Relaxed structures from a DFT study of interstitial Cl at the 30° Shockley partial in Ge (Fd-3m)

They can include metastable forms and reference structures, such as a clean host or a free molecule. Learned potentials proposed many of the starting structures, and made any amorphous part.

The defect in the dipole's cell (ClGe576, charge +1), relaxed in r2SCAN:
577
Lattice="21.4749 -19.7064 0.976 20.3655 19.7064 -0.8394 0 0 16.0607" pbc="T T T"
Ge 12.522 9.419 -0.328
Ge 28.772 10.256 -0.286
Ge 17.226 6.142 -0.16
Ge 26.49 6.97 -0.203
Ge 26.472 9.419 -0.203
Ge 14.863 10.225 -0.201
Ge 14.902 12.693 -0.163
Ge 17.276 3.685 -0.097
Ge 24.186 6.145 -0.146
Ge 19.547 6.959 -0.136
Ge 19.53 9.416 -0.142
Ge 21.849 10.237 -0.144
Ge 21.859 12.695 -0.107
Ge 17.237 13.515 -0.105
Ge 24.173 13.517 -0.14
Ge 24.211 15.974 -0.068
Ge 17.299 15.976 -0.019
Ge 19.636 16.811 -0.009
Ge 15.195 0.404 0.07
Ge 12.931 -0.43 0.152
Ge 12.968 -2.9 0.285
Ge 26.874 -2.839 0.281
Ge 29.322 -6.948 0.438
Ge 10.748 -6.302 0.459
Ge 10.74 -3.895 0.46
Ge 8.412 -7.02 0.584
Ge 31.704 -6.213 0.573
Ge 6.146 -2.892 0.706
Ge 6.203 -0.407 0.882
Ge 3.948 0.431 0.983
Ge 32.032 -3.831 1.104
Ge 34.309 -2.886 1.103
Ge 41.294 -0.422 1.119
Ge 39.007 0.417 1.184
Ge 4.232 2.889 1.208
Ge 6.602 3.688 1.286
Ge 34.3 -0.4 1.401
Ge 6.647 6.155 1.373
Ge 34.565 3.764 1.498
Ge 34.584 6.205 1.536
Ge 8.997 6.936 1.585
Ge 32.263 2.985 1.698
Ge 29.957 7.01 1.658
Ge 29.944 9.449 1.688
Ge 11.366 10.225 1.674
Ge 9.598 -0.653 1.795
Ge 11.432 2.81 1.755
Ge 13.752 3.668 1.831
Ge 27.707 3.699 1.828
Ge 13.714 6.134 1.751
Ge 27.666 6.155 1.785
Ge 16.043 6.953 1.833
Ge 16.038 9.415 1.821
Ge 25.314 10.233 1.814
Ge 25.316 12.682 1.847
Ge 18.454 2.862 1.933
Ge 25.411 2.873 1.908
Ge 20.765 3.683 1.933
Ge 20.711 6.139 1.88
Ge 23.023 6.959 1.864
Ge 23.004 9.413 1.859
Ge 18.365 10.235 1.864
Ge 18.389 12.696 1.905
Ge 20.712 13.521 1.914
Ge 23.24 -0.415 2.044
Ge 30.116 -0.41 1.972
Ge 25.536 0.418 1.999
Ge 20.765 15.979 1.994
Ge 23.084 16.812 1.964
Ge 16.281 -0.421 2.13
Ge 11.746 0.383 2.133
Ge 18.579 0.408 2.083
Ge 18.762 -16.816 2.197
Ge 21.086 -15.986 2.177
Ge 21.136 -13.527 2.25
Ge 21.059 -3.691 2.202
Ge 16.416 -2.876 2.221
Ge 23.369 -2.868 2.205
Ge 16.525 -12.689 2.306
Ge 23.463 -12.709 2.266
Ge 16.523 -10.239 2.331
Ge 23.477 -10.248 2.297
Ge 18.834 -9.42 2.292
Ge 25.807 -9.437 2.347
Ge 18.809 -6.966 2.277
Ge 25.79 -6.974 2.323
Ge 14.171 -6.166 2.345
Ge 21.121 -6.147 2.265
Ge 14.125 -3.712 2.29
Ge 28.085 -3.7 2.323
Ge 28.122 -6.16 2.419
Ge 9.582 -3.009 2.434
Ge 32.258 0.627 2.355
Ge 30.497 -10.284 2.52
Ge 11.896 -9.461 2.453
Ge 11.881 -7.022 2.478
Ge 32.887 -7.006 2.64
Ge 7.257 -6.214 2.611
Ge 30.393 -2.821 2.56
Ge 7.279 -3.776 2.659
Ge 35.24 -6.203 2.836
Ge 7.578 0.376 2.806
Ge 37.734 -2.898 3.031
Ge 2.833 -0.422 2.984
Ge 0.548 0.419 3.048
Ge 35.429 -3.752 3.051
Ge 37.917 -0.43 3.203
Ge 35.662 0.409 3.303
Ge 7.799 2.824 3.276
Ge 35.707 2.893 3.455
Ge 10.176 6.077 3.63
Ge 33.429 7.01 3.562
Ge 10.171 3.581 3.689
Ge 31.099 3.877 3.668
Ge 31.092 6.287 3.676
Ge 12.516 6.918 3.74
Ge 12.533 9.397 3.71
Ge 28.788 10.24 3.726
Ge 28.868 2.888 3.831
Ge 26.503 6.971 3.802
Ge 26.478 9.422 3.806
Ge 14.87 10.215 3.829
Ge 28.901 0.412 3.944
Ge 14.945 2.853 3.883
Ge 21.943 2.865 3.947
Ge 17.267 3.677 3.919
Ge 24.245 3.69 3.913
Ge 17.218 6.136 3.857
Ge 24.196 6.145 3.865
Ge 19.539 6.957 3.879
Ge 19.529 9.415 3.872
Ge 21.847 10.238 3.87
Ge 14.906 12.68 3.879
Ge 21.867 12.697 3.908
Ge 17.24 13.508 3.928
Ge 24.182 13.523 3.872
Ge 24.231 15.98 3.942
Ge 22.081 0.411 4.049
Ge 19.66 16.809 4.042
Ge 19.785 -0.414 4.079
Ge 26.634 -0.413 4.051
Ge 15.067 0.401 4.117
Ge 17.347 15.966 4.053
Ge 22.219 -16.815 4.177
Ge 17.642 -15.977 4.232
Ge 24.559 -15.986 4.2
Ge 17.587 -3.697 4.228
Ge 24.55 -3.696 4.235
Ge 19.887 -2.869 4.196
Ge 12.761 -0.456 4.231
Ge 17.673 -13.521 4.295
Ge 24.618 -13.525 4.278
Ge 19.987 -12.701 4.267
Ge 26.958 -12.717 4.345
Ge 19.991 -10.243 4.296
Ge 15.366 -9.423 4.348
Ge 22.311 -9.426 4.3
Ge 15.342 -6.973 4.339
Ge 22.287 -6.969 4.283
Ge 17.647 -6.15 4.285
Ge 24.608 -6.154 4.312
Ge 12.968 -2.903 4.306
Ge 26.865 -2.86 4.275
Ge 13.067 -10.265 4.428
Ge 26.984 -10.247 4.369
Ge 29.326 -9.44 4.497
Ge 29.338 -6.958 4.452
Ge 10.7 -6.173 4.483
Ge 10.681 -3.71 4.492
Ge 8.407 -7.02 4.599
Ge 31.682 -6.117 4.574
Ge 31.716 -3.623 4.571
Ge 6.189 -2.922 4.712
Ge 6.4 -0.455 4.829
Ge 34.116 -2.86 4.939
Ge 4.098 0.41 4.949
Ge 32.316 0.631 4.916
Ge 41.244 -0.423 5.19
Ge 4.254 2.879 5.212
Ge 34.458 -0.419 5.273
Ge 38.961 0.421 5.268
Ge 6.615 3.678 5.282
Ge 6.656 6.148 5.377
Ge 34.586 3.778 5.478
Ge 34.591 6.215 5.545
Ge 32.29 2.989 5.58
Ge 9.002 6.934 5.596
Ge 29.951 7.02 5.72
Ge 29.942 9.457 5.728
Ge 11.352 10.256 5.675
Ge 11.401 2.791 5.786
Ge 27.697 3.71 5.831
Ge 13.706 6.113 5.779
Ge 27.657 6.165 5.804
Ge 16.041 9.4 5.844
Ge 25.31 10.236 5.822
Ge 30.256 -0.365 5.883
Ge 18.456 2.863 5.944
Ge 25.405 2.874 5.927
Ge 13.736 3.644 5.856
Ge 20.764 3.686 5.941
Ge 20.712 6.141 5.89
Ge 16.038 6.938 5.855
Ge 23.023 6.961 5.871
Ge 23.002 9.414 5.87
Ge 18.369 10.224 5.884
Ge 18.398 12.684 5.925
Ge 25.31 12.682 5.865
Ge 20.721 13.515 5.93
Ge 20.796 15.973 6.022
Ge 23.111 16.811 5.984
Ge 16.315 -0.422 6.093
Ge 23.213 -0.415 6.088
Ge 18.601 0.41 6.061
Ge 25.502 0.418 6.052
Ge 18.761 -16.812 6.226
Ge 21.085 -15.981 6.203
Ge 21.053 -3.691 6.217
Ge 16.418 -2.877 6.225
Ge 23.361 -2.868 6.215
Ge 21.134 -13.522 6.27
Ge 16.532 -12.683 6.315
Ge 23.46 -12.701 6.285
Ge 16.525 -10.234 6.345
Ge 23.479 -10.24 6.312
Ge 18.835 -9.418 6.308
Ge 18.806 -6.965 6.296
Ge 25.801 -6.96 6.335
Ge 21.117 -6.147 6.282
Ge 14.129 -3.715 6.309
Ge 28.099 -3.663 6.318
Ge 11.571 0.355 6.257
Ge 11.896 -9.463 6.439
Ge 25.81 -9.426 6.362
Ge 11.886 -7.027 6.441
Ge 14.177 -6.168 6.352
Ge 28.134 -6.134 6.417
Ge 30.43 -2.79 6.427
Ge 30.497 -10.287 6.533
Ge 32.854 -6.966 6.62
Ge 7.251 -6.219 6.632
Ge 9.55 -2.998 6.584
Ge 7.256 -3.784 6.708
Ge 35.197 -6.168 6.838
Ge 2.906 -0.421 6.948
Ge 7.391 0.414 6.932
Ge 35.249 -3.698 6.961
Ge 37.609 -2.887 7.008
Ge 0.621 0.421 7.026
Ge 9.527 -0.647 7.26
Ge 37.753 -0.416 7.254
Ge 7.763 2.846 7.31
Ge 35.452 0.451 7.368
Ge 35.658 2.918 7.474
Ge 10.168 6.082 7.649
Ge 33.432 7.016 7.575
Ge 10.153 3.588 7.712
Ge 31.15 3.714 7.661
Ge 31.137 6.174 7.679
Ge 12.522 9.413 7.709
Ge 28.772 10.259 7.74
Ge 28.858 2.914 7.834
Ge 12.508 6.93 7.751
Ge 26.48 6.99 7.805
Ge 26.468 9.432 7.815
Ge 14.861 10.227 7.832
Ge 29.052 0.465 7.888
Ge 14.963 2.849 7.898
Ge 17.277 3.682 7.935
Ge 24.229 3.696 7.922
Ge 17.229 6.138 7.875
Ge 24.182 6.149 7.878
Ge 19.548 6.956 7.897
Ge 19.535 9.413 7.892
Ge 21.852 10.235 7.889
Ge 14.892 12.697 7.866
Ge 21.864 12.692 7.928
Ge 17.23 13.515 7.927
Ge 24.177 13.516 7.893
Ge 26.748 -0.4 8.028
Ge 21.929 2.866 7.96
Ge 17.291 15.976 8.02
Ge 24.221 15.972 7.972
Ge 19.631 16.81 8.031
Ge 19.728 -0.416 8.102
Ge 15.196 0.402 8.101
Ge 22.021 0.411 8.066
Ge 22.238 -16.814 8.188
Ge 24.575 -15.987 8.206
Ge 17.574 -3.694 8.242
Ge 24.547 -3.687 8.239
Ge 19.872 -2.87 8.208
Ge 12.932 -0.43 8.183
Ge 17.617 -15.981 8.252
Ge 17.661 -13.522 8.312
Ge 24.625 -13.526 8.286
Ge 19.98 -12.702 8.285
Ge 19.991 -10.244 8.312
Ge 22.311 -9.424 8.315
Ge 22.291 -6.966 8.295
Ge 17.636 -6.149 8.302
Ge 24.612 -6.147 8.321
Ge 12.969 -2.9 8.316
Ge 26.864 -2.853 8.267
Ge 26.966 -12.722 8.354
Ge 26.986 -10.25 8.38
Ge 13.05 -10.244 8.444
Ge 15.36 -9.427 8.364
Ge 15.331 -6.977 8.358
Ge 29.324 -9.435 8.506
Ge 29.329 -6.95 8.455
Ge 10.75 -6.301 8.489
Ge 10.742 -3.895 8.49
Ge 31.682 -3.594 8.466
Ge 8.413 -7.018 8.612
Ge 31.664 -6.093 8.569
Ge 6.153 -2.893 8.742
Ge 34.046 -2.832 8.95
Ge 6.206 -0.407 8.917
Ge 3.951 0.431 9.018
Ge 41.295 -0.423 9.156
Ge 39.008 0.417 9.221
Ge 4.234 2.889 9.241
Ge 6.603 3.688 9.318
Ge 34.269 -0.381 9.383
Ge 6.647 6.155 9.402
Ge 34.564 3.775 9.521
Ge 34.585 6.213 9.565
Ge 8.996 6.938 9.615
Ge 32.254 3.022 9.716
Ge 29.954 7.024 9.683
Ge 29.944 9.46 9.716
Ge 11.349 10.262 9.681
Ge 9.6 -0.654 9.827
Ge 11.434 2.809 9.786
Ge 27.67 3.768 9.815
Ge 13.715 6.132 9.784
Ge 27.649 6.205 9.796
Ge 25.317 10.231 9.845
Ge 25.398 2.884 9.926
Ge 13.754 3.667 9.864
Ge 20.714 6.137 9.912
Ge 16.043 6.954 9.864
Ge 23.025 6.959 9.893
Ge 16.037 9.417 9.851
Ge 23.007 9.412 9.89
Ge 18.365 10.235 9.895
Ge 18.386 12.696 9.934
Ge 25.32 12.679 9.879
Ge 20.71 13.519 9.944
Ge 30.08 -0.357 9.974
Ge 25.506 0.426 9.997
Ge 18.455 2.861 9.965
Ge 20.765 3.682 9.963
Ge 20.76 15.977 10.028
Ge 23.082 16.81 9.999
Ge 23.217 -0.41 10.06
Ge 18.579 0.407 10.114
Ge 18.764 -16.816 10.23
Ge 21.087 -15.985 10.209
Ge 21.043 -3.691 10.224
Ge 23.345 -2.864 10.211
Ge 16.282 -0.421 10.161
Ge 11.748 0.382 10.164
Ge 21.136 -13.526 10.281
Ge 16.526 -12.684 10.336
Ge 23.463 -12.708 10.297
Ge 23.476 -10.246 10.326
Ge 18.835 -9.419 10.322
Ge 18.808 -6.965 10.307
Ge 25.788 -6.969 10.347
Ge 21.119 -6.146 10.293
Ge 14.127 -3.71 10.321
Ge 28.056 -3.679 10.312
Ge 16.418 -2.876 10.252
Ge 30.37 -2.8 10.327
Ge 32.236 0.666 10.337
Ge 16.524 -10.235 10.361
Ge 25.806 -9.433 10.373
Ge 14.173 -6.164 10.375
Ge 28.115 -6.144 10.423
Ge 30.493 -10.282 10.544
Ge 11.897 -9.456 10.483
Ge 11.883 -7.019 10.509
Ge 9.588 -3.01 10.467
Ge 32.849 -6.957 10.613
Ge 7.261 -6.216 10.643
Ge 7.286 -3.778 10.693
Ge 35.196 -6.17 10.836
Ge 7.582 0.376 10.839
Ge 35.236 -3.705 10.946
Ge 37.608 -2.897 11.009
Ge 2.833 -0.424 11.017
Ge 0.548 0.418 11.081
Ge 37.883 -0.437 11.222
Ge 35.622 0.399 11.322
Ge 7.801 2.825 11.307
Ge 35.692 2.886 11.479
Ge 33.431 7.018 11.592
Ge 10.172 3.583 11.72
Ge 31.094 3.908 11.689
Ge 10.177 6.08 11.658
Ge 31.091 6.31 11.704
Ge 12.521 9.419 11.718
Ge 28.788 0.577 11.831
Ge 28.824 3.009 11.81
Ge 12.512 6.934 11.762
Ge 26.501 6.977 11.838
Ge 26.479 9.425 11.842
Ge 14.858 10.235 11.846
Ge 28.791 10.239 11.759
Ge 14.948 2.852 11.915
Ge 24.244 3.693 11.942
Ge 17.22 6.137 11.888
Ge 24.197 6.147 11.897
Ge 19.542 6.956 11.911
Ge 19.53 9.415 11.902
Ge 21.849 10.236 11.901
Ge 14.886 12.706 11.878
Ge 21.867 12.695 11.937
Ge 17.224 13.517 11.945
Ge 24.184 13.517 11.904
Ge 21.944 2.866 11.979
Ge 17.27 3.677 11.952
Ge 17.271 15.977 12.039
Ge 24.233 15.976 11.973
Ge 19.785 -0.413 12.111
Ge 26.588 -0.387 12.053
Ge 22.079 0.412 12.078
Ge 19.61 16.809 12.051
Ge 22.218 -16.816 12.209
Ge 24.559 -15.986 12.232
Ge 24.506 -3.693 12.241
Ge 19.89 -2.868 12.229
Ge 26.803 -2.844 12.247
Ge 15.071 0.4 12.15
Ge 17.631 -15.981 12.26
Ge 17.668 -13.523 12.324
Ge 24.616 -13.525 12.308
Ge 19.984 -12.702 12.297
Ge 19.989 -10.244 12.326
Ge 22.309 -9.426 12.33
Ge 22.285 -6.968 12.313
Ge 24.607 -6.151 12.337
Ge 17.649 -6.148 12.316
Ge 17.59 -3.695 12.26
Ge 31.692 -3.615 12.338
Ge 12.972 -2.903 12.339
Ge 12.764 -0.456 12.263
Ge 26.957 -12.717 12.374
Ge 26.979 -10.247 12.396
Ge 15.368 -9.419 12.379
Ge 15.344 -6.97 12.371
Ge 13.07 -10.259 12.459
Ge 29.32 -9.44 12.52
Ge 29.32 -6.956 12.457
Ge 10.702 -6.173 12.515
Ge 10.686 -3.71 12.525
Ge 8.41 -7.02 12.632
Ge 31.652 -6.103 12.566
Ge 6.191 -2.923 12.743
Ge 34.058 -2.851 12.95
Ge 6.401 -0.456 12.859
Ge 32.281 0.657 12.884
Ge 4.1 0.41 12.978
Ge 41.227 -0.424 13.214
Ge 4.255 2.879 13.242
Ge 34.404 -0.417 13.297
Ge 38.94 0.415 13.287
Ge 6.616 3.68 13.312
Ge 6.656 6.15 13.406
Ge 34.578 3.775 13.504
Ge 32.277 2.997 13.597
Ge 34.589 6.212 13.575
Ge 9.002 6.937 13.624
Ge 30.091 -0.153 13.722
Ge 11.347 10.268 13.692
Ge 30.063 -2.582 13.776
Ge 11.402 2.792 13.816
Ge 13.703 6.121 13.802
Ge 27.658 6.17 13.845
Ge 29.954 7.019 13.758
Ge 29.944 9.456 13.764
Ge 13.736 3.65 13.884
Ge 27.694 3.718 13.873
Ge 20.715 6.139 13.923
Ge 16.036 6.946 13.879
Ge 23.026 6.959 13.906
Ge 16.035 9.412 13.862
Ge 23.004 9.412 13.903
Ge 18.364 10.23 13.908
Ge 25.313 10.229 13.861
Ge 18.39 12.691 13.943
Ge 25.311 12.677 13.899
Ge 18.46 2.863 13.977
Ge 25.404 2.881 13.959
Ge 20.769 3.684 13.976
Ge 20.715 13.517 13.954
Ge 20.772 15.976 14.029
Ge 23.095 16.811 14.001
Ge 16.32 -0.422 14.127
Ge 23.21 -0.414 14.121
Ge 18.608 0.409 14.097
Ge 25.495 0.426 14.081
Ge 21.076 -15.984 14.231
Ge 18.75 -16.817 14.253
Ge 21.13 -13.525 14.299
Ge 16.529 -12.684 14.345
Ge 23.457 -12.703 14.315
Ge 23.476 -10.241 14.343
Ge 18.835 -9.419 14.339
Ge 18.807 -6.965 14.328
Ge 21.119 -6.147 14.314
Ge 14.133 -3.714 14.343
Ge 21.058 -3.691 14.252
Ge 27.951 -3.682 14.319
Ge 16.423 -2.877 14.259
Ge 23.367 -2.867 14.252
Ge 11.571 0.356 14.287
Ge 16.524 -10.235 14.376
Ge 25.808 -9.429 14.392
Ge 25.795 -6.962 14.366
Ge 14.178 -6.168 14.384
Ge 28.135 -6.148 14.437
Ge 11.898 -9.463 14.471
Ge 11.887 -7.027 14.473
Ge 30.494 -10.281 14.557
Ge 32.865 -6.947 14.613
Ge 9.55 -2.999 14.614
Ge 7.251 -6.221 14.664
Ge 7.257 -3.785 14.738
Ge 35.208 -6.168 14.865
Ge 35.223 -3.704 14.988
Ge 37.587 -2.886 15.033
Ge 2.901 -0.421 14.972
Ge 0.615 0.42 15.047
Ge 7.391 0.415 14.961
Ge 9.527 -0.647 15.29
Ge 37.735 -0.416 15.279
Ge 7.764 2.847 15.34
Ge 35.423 0.431 15.402
Cl 31.671 -2.254 15.472
Ge 35.642 2.905 15.505
Ge 33.432 7.009 15.607
Ge 10.153 3.59 15.74
Ge 31.158 3.693 15.701
Ge 10.167 6.084 15.678
Ge 31.139 6.159 15.715
Ge 12.507 6.935 15.776
Ge 29.053 0.43 15.926
Ge 14.963 2.852 15.926
Ge 28.869 2.887 15.87
Ge 21.936 2.864 15.997
Ge 24.238 3.692 15.964
Ge 19.738 -0.416 16.139
Ge 26.741 -0.393 16.064
Ge 22.034 0.408 16.109
Ge 22.234 -16.815 16.215
Ge 24.573 -15.987 16.235
Ge 19.882 -2.87 16.246
Ge 17.605 -15.99 16.28
Ge 17.656 -13.529 16.342
Ge 24.625 -13.526 16.316
Ge 19.976 -12.706 16.315
Ge 19.989 -10.246 16.342
Ge 22.31 -9.427 16.347
Ge 22.292 -6.967 16.328
Ge 17.637 -6.15 16.333
Ge 17.581 -3.694 16.277
Ge 24.556 -3.69 16.284
Ge 26.967 -12.723 16.384
Ge 26.986 -10.25 16.412
Ge 15.36 -9.43 16.395
Ge 15.332 -6.979 16.389
Ge 24.616 -6.15 16.358
Ge 13.05 -10.249 16.476
Ge 29.327 -9.438 16.536
